Relaxed surfaces of HfMoN (P4/nmm)

Miller indices refer to the conventional cell with roughly a = 3.2 Å, c = 7.8 Å. A slab's termination, or an adsorbate's site, needn't be the most stable one. Unless it was free, the lattice is the bulk crystal's, which may come from another functional.

A (110) slab (8 Hf, 8 Mo and 8 N atoms), relaxed in RPBE:
24
Lattice="4.5465 0 0 0 7.8508 0 0 0 21.8197" pbc="T T F"
N 2.273 1.061 7.436
N 0 6.79 7.436
Hf 0 1.14 7.604
Mo 2.273 3.237 7.599
Mo 0 4.614 7.599
Hf 2.273 6.711 7.604
N 0 1.018 9.741
Mo 0 3.256 9.743
Mo 2.273 4.594 9.743
N 2.273 6.833 9.741
Hf 2.273 1.274 9.811
Hf 0 6.577 9.811
Hf 0 1.274 12.009
Hf 2.273 6.577 12.009
N 2.273 1.018 12.079
Mo 2.273 3.256 12.076
Mo 0 4.594 12.076
N 0 6.833 12.079
Hf 2.273 1.14 14.216
Mo 0 3.237 14.221
Mo 2.273 4.614 14.221
Hf 0 6.711 14.216
N 0 1.061 14.384
N 2.273 6.79 14.384

A (110) slab with H added as an adsorbate (1 H, 16 Hf, 16 Mo and 16 N atoms), relaxed in RPBE with the first 24 atoms held:
49
Lattice="4.5465 7.8508 0 -4.5465 7.8508 0 0 0 21.8197" pbc="T T F"
N 0 6.79 6.186
N -2.273 8.911 6.186
N 2.273 8.911 6.186
N 0 14.641 6.186
Mo 0 4.614 6.349
Mo -2.273 11.087 6.349
Mo 2.273 11.087 6.349
Mo 0 12.465 6.349
Hf 0 1.14 6.354
Hf -2.273 6.711 6.354
Hf 2.273 6.711 6.354
Hf 0 8.99 6.354
N 0 1.018 8.491
Mo 0 3.256 8.493
Mo -2.273 4.594 8.493
Mo 2.273 4.594 8.493
N -2.273 6.833 8.491
N 2.273 6.833 8.491
N 0 8.868 8.491
Mo 0 11.107 8.493
Hf 0 6.577 8.561
Hf -2.273 9.125 8.561
Hf 2.273 9.125 8.561
Hf 0 14.428 8.561
Hf 0.001 1.282 10.764
Mo -0.005 4.598 10.836
Hf -2.275 6.567 10.759
Hf 2.273 6.572 10.754
N -0.001 6.835 10.818
N -2.275 8.87 10.829
N 2.274 8.861 10.817
Hf -0.001 9.132 10.76
Mo -2.274 11.111 10.843
Mo 2.275 11.099 10.835
Mo -0.001 12.445 10.844
N -0.001 14.685 10.824
Mo -0.043 3.235 12.979
Mo -2.272 4.61 12.981
Mo 2.277 4.629 13.025
Hf -0.011 6.704 12.957
Hf -2.261 9.002 12.967
Hf 2.265 8.983 12.957
Mo 0.014 11.073 12.985
Hf 0.008 14.563 12.964
N -0.006 1.061 13.137
N -2.278 6.802 13.125
N 2.263 6.772 13.11
N 0.013 8.884 13.118
H -1.738 10.905 13.991

A (110) slab with H added as an adsorbate (1 H, 16 Hf, 16 Mo and 16 N atoms), relaxed in RPBE with the first 24 atoms held:
49
Lattice="4.5465 7.8508 0 -4.5465 7.8508 0 0 0 21.8197" pbc="T T F"
N 0 6.79 6.186
N -2.273 8.911 6.186
N 2.273 8.911 6.186
N 0 14.641 6.186
Mo 0 4.614 6.349
Mo -2.273 11.087 6.349
Mo 2.273 11.087 6.349
Mo 0 12.465 6.349
Hf 0 1.14 6.354
Hf -2.273 6.711 6.354
Hf 2.273 6.711 6.354
Hf 0 8.99 6.354
N 0 1.018 8.491
Mo 0 3.256 8.493
Mo -2.273 4.594 8.493
Mo 2.273 4.594 8.493
N -2.273 6.833 8.491
N 2.273 6.833 8.491
N 0 8.868 8.491
Mo 0 11.107 8.493
Hf 0 6.577 8.561
Hf -2.273 9.125 8.561
Hf 2.273 9.125 8.561
Hf 0 14.428 8.561
Hf 0 1.287 10.756
Mo 0 4.603 10.837
Hf -2.275 6.568 10.762
Hf 2.275 6.568 10.762
N 0 6.839 10.82
N -2.273 8.867 10.82
N 2.273 8.867 10.82
Hf 0 9.125 10.751
Mo -2.273 11.107 10.843
Mo 2.273 11.107 10.843
Mo 0 12.443 10.838
N 0 14.685 10.822
Mo 0 3.245 12.982
Mo -2.253 4.62 12.988
Mo 2.253 4.62 12.988
Hf 0 6.716 12.96
Hf -2.28 8.996 12.959
Hf 2.28 8.996 12.959
Mo 0 11.061 13.022
Hf 0 14.568 12.957
N 0 1.061 13.124
N -2.267 6.801 13.131
N 2.267 6.801 13.131
N 0 8.922 13.109
H 0 12.698 13.995

A (110) slab with H added as an adsorbate (1 H, 16 Hf, 16 Mo and 16 N atoms), relaxed in RPBE with the first 24 atoms held:
49
Lattice="4.5465 7.8508 0 -4.5465 7.8508 0 0 0 21.8197" pbc="T T F"
N 0 6.79 6.186
N -2.273 8.911 6.186
N 2.273 8.911 6.186
N 0 14.641 6.186
Mo 0 4.614 6.349
Mo -2.273 11.087 6.349
Mo 2.273 11.087 6.349
Mo 0 12.465 6.349
Hf 0 1.14 6.354
Hf -2.273 6.711 6.354
Hf 2.273 6.711 6.354
Hf 0 8.99 6.354
N 0 1.018 8.491
Mo 0 3.256 8.493
Mo -2.273 4.594 8.493
Mo 2.273 4.594 8.493
N -2.273 6.833 8.491
N 2.273 6.833 8.491
N 0 8.868 8.491
Mo 0 11.107 8.493
Hf 0 6.577 8.561
Hf -2.273 9.125 8.561
Hf 2.273 9.125 8.561
Hf 0 14.428 8.561
Hf -0.003 1.278 10.757
Hf -2.274 6.572 10.764
Hf 2.276 6.573 10.757
N 0.002 6.832 10.831
N -2.276 8.87 10.831
N 2.27 8.863 10.816
Hf 0.001 9.129 10.764
Mo 2.267 11.102 10.83
Mo 0.006 12.45 10.83
N 0.003 14.689 10.816
Mo 0 4.588 10.852
Mo -2.273 11.114 10.852
Mo -0.005 3.247 13.013
Mo -2.293 4.615 12.973
Mo 2.278 4.604 13.013
Hf 0.007 6.717 12.969
Hf -2.28 8.985 12.969
Hf 2.281 8.99 12.957
Mo 0.02 11.086 12.973
Hf -0.007 14.562 12.957
N -0.002 1.057 13.117
N -2.274 6.791 13.133
N 2.275 6.794 13.117
N 0.001 8.91 13.133
H 1.137 3.925 14.343
